Relaxed structures from a DFT study of SiMe4 adsorbed on α-cristobalite SiO2(101) with 4.9 single silanols per nm²

They can include metastable forms and reference structures, such as a clean host or a free molecule. Learned potentials proposed many of the starting structures, and made any amorphous part.

A slab (C4H28O64Si33), relaxed in r2SCAN+rVV10 with the first 40 atoms held:
129
Lattice="12.8567 0 0 -2.0524 12.6918 0 0 0 29" pbc="T T F"
H 7.08 2.814 5
H 3.353 5.987 5
H -0.375 9.16 5
H 8.755 12.333 5
H 1.73 0.184 5.474
H 10.859 3.357 5.474
H 7.132 6.53 5.474
H 3.405 9.703 5.474
O 5.86 1.102 6.332
O 2.133 4.275 6.332
O 11.262 7.448 6.332
O 7.535 10.621 6.332
Si 6.589 2.542 6.355
Si 2.862 5.715 6.355
Si -0.866 8.888 6.355
Si 8.264 12.061 6.355
Si 2.254 0.294 6.843
O 9.267 0.518 6.773
Si 11.383 3.467 6.843
O 5.539 3.691 6.773
Si 7.656 6.64 6.843
O 1.812 6.864 6.773
Si 3.929 9.813 6.843
O 10.941 10.037 6.773
O 0 2.816 6.898
O 9.129 5.989 6.898
O 5.402 9.162 6.898
O 1.675 12.335 6.898
Si 5.232 0.017 7.345
O 2.383 1.84 7.29
Si 1.505 3.19 7.345
O 11.512 5.013 7.29
Si 10.634 6.363 7.345
O 7.785 8.186 7.29
Si 6.907 9.536 7.345
O 4.058 11.358 7.29
O 7.806 2.577 7.414
O 4.078 5.75 7.414
O 0.351 8.923 7.414
O 9.48 12.096 7.414
Si 9.101 1.718 7.851
O 10.408 2.669 7.866
Si 5.38 4.893 7.852
O 6.68 5.85 7.862
Si 1.651 8.066 7.854
O 2.953 9.02 7.863
Si 10.78 11.239 7.851
O -0.775 12.194 7.864
O 5.251 0.663 8.821
O 1.525 3.798 8.84
O 10.658 7 8.827
O 6.939 10.18 8.822
O 8.862 1.142 9.34
O 10.593 10.662 9.349
O 5.204 4.325 9.353
O 1.46 7.505 9.358
O 9.238 5.309 10.245
O 5.472 8.509 10.214
O 1.737 11.695 10.229
Si 4.58 0.42 10.262
O 0.031 2.199 10.307
Si 0.875 3.583 10.3
Si 9.998 6.739 10.271
Si 6.257 9.924 10.255
O 3.568 1.626 10.607
O -0.115 4.82 10.615
O 8.964 7.934 10.609
O 5.235 11.125 10.588
Si 9.365 1.318 10.867
Si 5.677 4.54 10.889
Si 1.938 7.718 10.893
Si 11.056 10.873 10.885
O 10.833 0.671 11.028
O 7.149 3.93 11.139
O 3.41 7.106 11.132
O -0.326 10.276 11.144
O 9.508 2.877 11.268
O 5.795 6.108 11.264
O 2.054 9.285 11.273
O -1.698 12.436 11.278
O 5.744 0.422 11.384
Si 12.349 1.107 11.373
O 2.033 3.578 11.427
Si 8.703 4.273 11.382
O 11.157 6.779 11.399
Si 4.957 7.481 11.365
O 7.411 9.929 11.39
Si 1.22 10.662 11.372
Si 8.735 9.07 11.742
Si 5.001 12.239 11.743
O 8.332 0.535 11.837
Si 3.376 2.737 11.78
O 4.617 3.773 11.828
Si -0.368 5.933 11.764
O 10.001 10.075 11.82
O 0.892 6.941 11.851
O 12.503 1.787 12.843
O 8.942 4.954 12.843
O 5.178 8.192 12.818
O 1.437 11.365 12.832
O 4.643 11.5 13.149
H 3.213 1.06 13.241
O 3.22 2.022 13.221
H 9.849 4.911 13.178
O -0.715 5.207 13.18
H 6.072 8.127 13.18
O 8.409 8.37 13.177
H 2.35 11.374 13.155
H 8.79 7.502 13.346
H 4.966 10.599 13.271
H -0.264 4.379 13.375
H -0.175 1.186 13.576
H 11.417 8.697 13.571
H 0.235 9.108 13.928
H 10.281 11.621 14.032
H -0.857 12.075 14.049
C -0.723 8.844 14.381
C -1.7 11.763 14.671
H -0.591 7.887 14.892
H -1.917 12.552 15.398
Si -1.288 10.165 15.58
H 9.228 9.37 15.765
H 0.976 10.887 16.286
C 10.031 9.583 16.475
C 0.087 10.514 16.8
H 10.225 8.669 17.041
H 9.665 10.335 17.178
H 0.374 9.611 17.342
H -0.209 11.264 17.538

A slab (C4H28O64Si33), relaxed in r2SCAN+rVV10 with the first 40 atoms held:
129
Lattice="12.8567 0 0 -2.0524 12.6918 0 0 0 29" pbc="T T F"
H 7.08 2.814 5
H 3.353 5.987 5
H -0.375 9.16 5
H 8.755 12.333 5
H 1.73 0.184 5.474
H 10.859 3.357 5.474
H 7.132 6.53 5.474
H 3.405 9.703 5.474
O 5.86 1.102 6.332
O 2.133 4.275 6.332
O 11.262 7.448 6.332
O 7.535 10.621 6.332
Si 6.589 2.542 6.355
Si 2.862 5.715 6.355
Si -0.866 8.888 6.355
Si 8.264 12.061 6.355
Si 2.254 0.294 6.843
O 9.267 0.518 6.773
Si 11.383 3.467 6.843
O 5.539 3.691 6.773
Si 7.656 6.64 6.843
O 1.812 6.864 6.773
Si 3.929 9.813 6.843
O 10.941 10.037 6.773
O 0 2.816 6.898
O 9.129 5.989 6.898
O 5.402 9.162 6.898
O 1.675 12.335 6.898
Si 5.232 0.017 7.345
O 2.383 1.84 7.29
Si 1.505 3.19 7.345
O 11.512 5.013 7.29
Si 10.634 6.363 7.345
O 7.785 8.186 7.29
Si 6.907 9.536 7.345
O 4.058 11.358 7.29
O 7.806 2.577 7.414
O 4.078 5.75 7.414
O 0.351 8.923 7.414
O 9.48 12.096 7.414
Si 9.106 1.72 7.851
O 10.407 2.675 7.865
Si 5.373 4.891 7.85
O 6.68 5.842 7.865
Si 1.653 8.066 7.852
O 2.953 9.023 7.862
Si 10.78 11.239 7.854
O -0.774 12.193 7.863
O 5.264 0.661 8.822
O 1.523 3.835 8.821
O 10.653 6.972 8.84
O 6.931 10.173 8.826
O 8.916 1.143 9.349
O 5.134 4.316 9.34
O 1.477 7.498 9.353
O 10.589 10.679 9.359
O 0.058 2.178 10.232
O 5.51 8.483 10.244
O 1.74 11.684 10.213
Si 4.58 0.406 10.254
Si 0.851 3.594 10.263
O 9.158 5.374 10.307
Si 10.003 6.757 10.3
Si 6.269 9.913 10.27
O 3.559 1.609 10.586
O -0.16 4.801 10.607
O 9.014 7.995 10.615
O 5.235 11.108 10.606
Si 9.378 1.355 10.886
Si 5.636 4.493 10.867
Si 1.949 7.715 10.889
Si 11.066 10.893 10.895
O 7.103 3.845 11.029
O 10.852 0.757 11.145
O 3.421 7.105 11.141
O -0.32 10.281 11.135
O 9.481 2.918 11.278
O 5.779 6.051 11.268
O 2.066 9.284 11.262
O -1.676 12.46 11.274
O 5.732 0.409 11.39
Si 12.398 1.145 11.374
O 2.014 3.595 11.385
Si 8.62 4.282 11.373
O 11.161 6.752 11.427
Si 4.974 7.447 11.382
O 7.427 9.953 11.4
Si 1.228 10.656 11.365
Si 3.325 2.721 11.743
Si 5.004 12.243 11.74
O 8.322 0.557 11.82
O 4.602 3.71 11.837
Si -0.352 5.912 11.78
O 0.888 6.949 11.828
Si 8.759 9.108 11.764
O 10.018 10.118 11.852
O -0.246 1.848 12.834
O 8.774 4.963 12.842
O 5.215 8.13 12.843
O 1.452 11.367 12.818
O 2.969 1.98 13.149
H 0.665 1.859 13.161
H -0.529 4.235 13.24
O -0.503 5.197 13.222
H 6.122 8.088 13.177
O 8.411 8.382 13.18
H 2.346 11.302 13.178
O 4.677 11.541 13.174
H 3.289 1.078 13.267
H 5.06 10.673 13.343
H 8.861 7.553 13.374
H 8.934 4.361 13.578
H 7.678 11.878 13.575
H 8.573 2.112 14.017
H 9.34 12.306 13.971
H 10.291 2.564 14.074
C 8.375 12.031 14.401
C 9.434 2.252 14.676
H 8.505 11.073 14.913
H 9.201 3.04 15.4
Si 9.822 0.651 15.59
H 5.426 12.545 15.707
C 8.262 0.064 16.44
H 12.064 1.377 16.365
C 11.161 1 16.851
H 6.389 11.84 17.009
H 7.876 0.813 17.135
H 11.434 0.096 17.4
H 10.841 1.748 17.581

A slab (C4H28O64Si33), relaxed in r2SCAN+rVV10 with the first 40 atoms held:
129
Lattice="12.8567 0 0 -2.0524 12.6918 0 0 0 29" pbc="T T F"
H 7.08 2.814 5
H 3.353 5.987 5
H -0.375 9.16 5
H 8.755 12.333 5
H 1.73 0.184 5.474
H 10.859 3.357 5.474
H 7.132 6.53 5.474
H 3.405 9.703 5.474
O 5.86 1.102 6.332
O 2.133 4.275 6.332
O 11.262 7.448 6.332
O 7.535 10.621 6.332
Si 6.589 2.542 6.355
Si 2.862 5.715 6.355
Si -0.866 8.888 6.355
Si 8.264 12.061 6.355
Si 2.254 0.294 6.843
O 9.267 0.518 6.773
Si 11.383 3.467 6.843
O 5.539 3.691 6.773
Si 7.656 6.64 6.843
O 1.812 6.864 6.773
Si 3.929 9.813 6.843
O 10.941 10.037 6.773
O 0 2.816 6.898
O 9.129 5.989 6.898
O 5.402 9.162 6.898
O 1.675 12.335 6.898
Si 5.232 0.017 7.345
O 2.383 1.84 7.29
Si 1.505 3.19 7.345
O 11.512 5.013 7.29
Si 10.634 6.363 7.345
O 7.785 8.186 7.29
Si 6.907 9.536 7.345
O 4.058 11.358 7.29
O 7.806 2.577 7.414
O 4.078 5.75 7.414
O 0.351 8.923 7.414
O 9.48 12.096 7.414
Si 9.106 1.72 7.851
O 10.407 2.675 7.865
Si 5.373 4.891 7.851
O 6.68 5.842 7.865
Si 1.653 8.066 7.852
O 2.953 9.023 7.862
Si 10.78 11.239 7.854
O -0.774 12.193 7.863
O 5.264 0.661 8.822
O 1.524 3.836 8.821
O 10.654 6.972 8.84
O 6.932 10.173 8.826
O 8.917 1.144 9.349
O 5.134 4.316 9.34
O 1.476 7.499 9.353
O 10.589 10.679 9.359
O 0.061 2.177 10.23
O 5.511 8.482 10.244
O 1.743 11.682 10.213
Si 4.581 0.405 10.255
Si 0.852 3.594 10.262
O 9.159 5.373 10.307
Si 10.004 6.756 10.3
Si 6.27 9.912 10.27
O 3.56 1.608 10.588
O -0.16 4.8 10.607
O 9.014 7.994 10.616
O 5.236 11.108 10.607
Si 9.379 1.355 10.886
Si 5.637 4.493 10.868
Si 1.949 7.715 10.889
Si 11.067 10.892 10.894
O 7.104 3.845 11.028
O 10.854 0.758 11.144
O 3.421 7.105 11.139
O -0.319 10.28 11.133
O 9.481 2.917 11.279
O 5.779 6.051 11.269
O 2.066 9.283 11.264
O -1.675 12.459 11.273
O 5.735 0.41 11.39
Si 12.4 1.145 11.373
O 2.016 3.596 11.384
Si 8.621 4.282 11.373
O 11.162 6.752 11.426
Si 4.975 7.447 11.382
O 7.428 9.953 11.399
Si 1.228 10.655 11.365
Si 3.326 2.721 11.743
Si 5.006 12.242 11.74
O 8.325 0.555 11.82
O 4.603 3.709 11.837
Si -0.352 5.911 11.78
O 0.889 6.947 11.828
Si 8.76 9.107 11.764
O 10.02 10.116 11.851
O -0.241 1.848 12.832
O 8.774 4.963 12.842
O 5.214 8.131 12.842
O 1.451 11.367 12.818
O 2.968 1.981 13.149
H 0.671 1.857 13.158
H -0.519 4.233 13.24
O -0.507 5.196 13.221
H 6.121 8.088 13.177
O 8.412 8.382 13.18
H 2.345 11.302 13.18
O 4.68 11.54 13.174
H 3.29 1.08 13.269
H 5.059 10.67 13.341
H 8.861 7.552 13.375
H 8.944 4.362 13.577
H 7.705 11.881 13.568
H 8.597 2.114 14.018
H 9.368 12.307 13.963
H 10.315 2.568 14.071
C 8.403 12.032 14.394
C 9.46 2.253 14.675
H 8.532 11.074 14.905
H 9.228 3.04 15.4
Si 9.853 0.651 15.586
H 5.459 12.541 15.706
C 8.295 0.061 16.437
H 12.095 1.379 16.359
C 11.192 1 16.845
H 6.424 11.837 17.004
H 7.909 0.81 17.134
H 11.467 0.095 17.392
H 10.872 1.745 17.577

A slab (C4H28O64Si33), relaxed in r2SCAN+rVV10 with the first 40 atoms held:
129
Lattice="12.8567 0 0 -2.0524 12.6918 0 0 0 29" pbc="T T F"
H 7.08 2.814 5
H 3.353 5.987 5
H -0.375 9.16 5
H 8.755 12.333 5
H 1.73 0.184 5.474
H 10.859 3.357 5.474
H 7.132 6.53 5.474
H 3.405 9.703 5.474
O 5.86 1.102 6.332
O 2.133 4.275 6.332
O 11.262 7.448 6.332
O 7.535 10.621 6.332
Si 6.589 2.542 6.355
Si 2.862 5.715 6.355
Si -0.866 8.888 6.355
Si 8.264 12.061 6.355
Si 2.254 0.294 6.843
O 9.267 0.518 6.773
Si 11.383 3.467 6.843
O 5.539 3.691 6.773
Si 7.656 6.64 6.843
O 1.812 6.864 6.773
Si 3.929 9.813 6.843
O 10.941 10.037 6.773
O 0 2.816 6.898
O 9.129 5.989 6.898
O 5.402 9.162 6.898
O 1.675 12.335 6.898
Si 5.232 0.017 7.345
O 2.383 1.84 7.29
Si 1.505 3.19 7.345
O 11.512 5.013 7.29
Si 10.634 6.363 7.345
O 7.785 8.186 7.29
Si 6.907 9.536 7.345
O 4.058 11.358 7.29
O 7.806 2.577 7.414
O 4.078 5.75 7.414
O 0.351 8.923 7.414
O 9.48 12.096 7.414
Si 9.107 1.719 7.852
O 10.408 2.677 7.863
Si 5.378 4.893 7.855
O 6.68 5.847 7.863
Si 1.651 8.066 7.851
O 2.952 9.021 7.864
Si 10.775 11.237 7.85
O -0.774 12.188 7.865
O 5.252 0.626 8.84
O 1.529 3.827 8.826
O 10.665 7.008 8.821
O 6.925 10.181 8.821
O 1.461 7.491 9.349
O 10.536 10.662 9.339
O 8.932 1.152 9.353
O 5.188 4.333 9.36
O 0.106 2.138 10.245
O 9.192 5.34 10.213
O 5.458 8.527 10.234
Si 4.601 0.412 10.3
Si 0.866 3.568 10.27
Si 9.98 6.754 10.253
Si 6.252 9.941 10.263
O 1.703 11.721 10.306
O 3.612 1.651 10.614
O -0.168 4.765 10.605
O 8.96 7.957 10.586
O 5.243 11.15 10.606
Si 9.403 1.371 10.889
Si 5.663 4.549 10.895
Si 1.922 7.702 10.886
Si 11.037 10.839 10.867
O -0.352 10.192 11.029
O 10.874 0.761 11.143
O 7.133 3.936 11.137
O 3.396 7.104 11.146
O 9.52 2.94 11.261
O 5.778 6.116 11.273
O 2.025 9.266 11.28
O -1.677 12.398 11.267
O 5.758 0.407 11.427
Si 12.428 1.103 11.382
O 2.023 3.608 11.4
Si 8.681 4.312 11.365
O 11.133 6.757 11.389
Si 4.942 7.492 11.375
O 7.416 9.943 11.386
Si 1.164 10.63 11.373
Si -0.399 5.899 11.738
Si 8.726 9.068 11.743
O 8.341 0.606 11.829
Si 3.356 2.764 11.763
O 0.866 6.904 11.82
O 10.003 10.057 11.837
Si 5.05 12.259 11.78
O 4.614 3.775 11.852
O -0.187 1.784 12.844
O 8.907 5.022 12.818
O 5.154 8.194 12.836
O 1.319 11.314 12.84
O 8.371 8.327 13.149
H 0.721 1.743 13.176
O 3.009 2.036 13.179
H 9.802 4.958 13.177
O -0.728 5.196 13.172
H 6.065 8.205 13.163
H 4.869 10.582 13.239
O 4.901 11.544 13.222
H -0.341 4.33 13.345
H 8.692 7.425 13.267
H 3.457 1.206 13.372
H 2.267 5.543 13.582
H 1.469 10.713 13.579
H 3.92 5.981 14.005
H 1.103 8.473 14.009
H 2.821 8.92 14.098
C 2.949 5.698 14.42
C 1.952 8.609 14.684
H 3.077 4.74 14.931
H 1.708 9.396 15.405
Si 2.318 7.005 15.601
H -0.029 6.211 15.663
C 0.738 6.417 16.413
H 4.542 7.728 16.431
C 3.627 7.348 16.893
H 0.903 5.499 16.982
H 0.34 7.165 17.103
H 3.888 6.442 17.444
H 3.29 8.092 17.62
